Relaxed crystal structures

KErSe2 (R-3m), relaxed in r2SCAN+rVV10:
{"group": "R-3m", "cell": {"a": 4.13, "c": 22.641}, "sites": [["K", "3a", 0, 0, 0], ["Er", "3b", 0, 0, 0.5], ["Se", "6c", 0, 0, 0.2353]]}

LiErS2 (R-3m), relaxed in r2SCAN+rVV10:
{"group": "R-3m", "cell": {"a": 3.849, "c": 18.334}, "sites": [["Li", "3a", 0, 0, 0], ["Er", "3b", 0, 0, 0.5], ["S", "6c", 0, 0, 0.2499]]}
